Relaxed point defects in Sc2TiO5 (Cmc21)

Each is one defect in a periodic cell, named by the atoms that it adds and removes. Nearby atoms may have rearranged, and its site needn't be the most stable one. Unless it was free, the lattice is the bulk crystal's, which may come from another functional.

One interstitial Ti atom (O50Sc20Ti11, charge +4), loosely relaxed in r2SCAN:
81
Lattice="0 -10.1408 0 0 0 10.2424 -9.6099 -5.0704 0" pbc="T T T"
Sc -9.605 -13.826 0.031
O -9.57 -8.075 0.023
O -5.8 -8.075 0.024
Sc -5.766 -3.686 0.031
Ti -7.685 -11.541 1.224
Ti -3.843 -11.489 1.241
Ti -5.7 -6.52 1.224
Ti -1.916 -6.418 1.242
Ti -0.06 -1.45 1.225
O -9.6 -12.048 1.356
O -5.77 -12.047 1.356
O -3.83 -6.922 1.358
O -1.93 -1.851 1.357
O -7.685 -6.821 1.602
O -7.684 -9.803 1.82
O -3.826 -9.763 1.849
O -1.934 -4.691 1.848
O -9.21 -14.854 1.94
O -6.162 -4.714 1.944
O -7.688 -12.43 3.126
O -5.72 -7.426 3.092
O -1.923 -7.371 3.119
O -0.04 -2.361 3.091
O -3.84 -2.305 3.119
Sc -5.732 -13.153 3.179
Sc -7.686 -8.327 3.162
Sc -3.822 -8.206 3.198
Sc -0.032 -8.084 3.179
Sc -1.94 -3.134 3.198
Ti -7.687 -5.265 3.289
O -9.099 -14.75 4.429
O -6.271 -4.606 4.435
O -7.684 -6.727 4.552
O -3.865 -9.597 4.673
O -1.892 -4.525 4.674
O -7.683 -9.541 4.759
O -9.604 -12.265 5.101
O -5.768 -12.262 5.101
Sc -7.686 -11.545 5.122
Sc -3.847 -11.533 5.13
O -3.815 -7.091 5.084
Sc -5.695 -6.502 5.133
Sc -1.914 -6.46 5.13
O -1.944 -2.019 5.084
Sc -0.063 -1.433 5.131
Ti -3.842 -8.804 6.386
O -9.522 -8.187 6.441
O -5.845 -8.188 6.442
Ti -1.926 -3.731 6.387
Ti -9.592 -13.782 6.483
O -7.685 -13.302 6.525
Ti -7.686 -8.884 6.524
O -1.919 -8.3 6.475
Ti -5.785 -3.645 6.478
O -3.843 -3.231 6.471
O -5.727 -5.419 6.906
O -0.035 -0.346 6.905
O -7.691 -10.575 7.043
O -3.888 -10.525 6.999
O -1.878 -5.452 6.999
O -5.752 -12.954 8.221
O -0.006 -7.882 8.222
O -3.878 -7.823 8.234
O -1.88 -2.752 8.233
Sc -3.804 -12.113 8.331
O -7.684 -7.805 8.278
Sc -5.755 -6.978 8.316
Sc -1.957 -7.041 8.33
Sc -0.003 -1.906 8.315
Sc -7.683 -12.15 8.359
O -7.682 -10.704 9.755
O -3.891 -10.697 9.767
O -5.629 -5.605 9.814
O -1.867 -5.626 9.767
O -0.128 -0.535 9.814
O -7.685 -13.197 10.176
Sc -7.685 -8.805 10.207
Sc -3.839 -8.768 10.224
O -1.922 -8.133 10.207
Sc -1.921 -3.697 10.223
O -3.839 -3.063 10.208
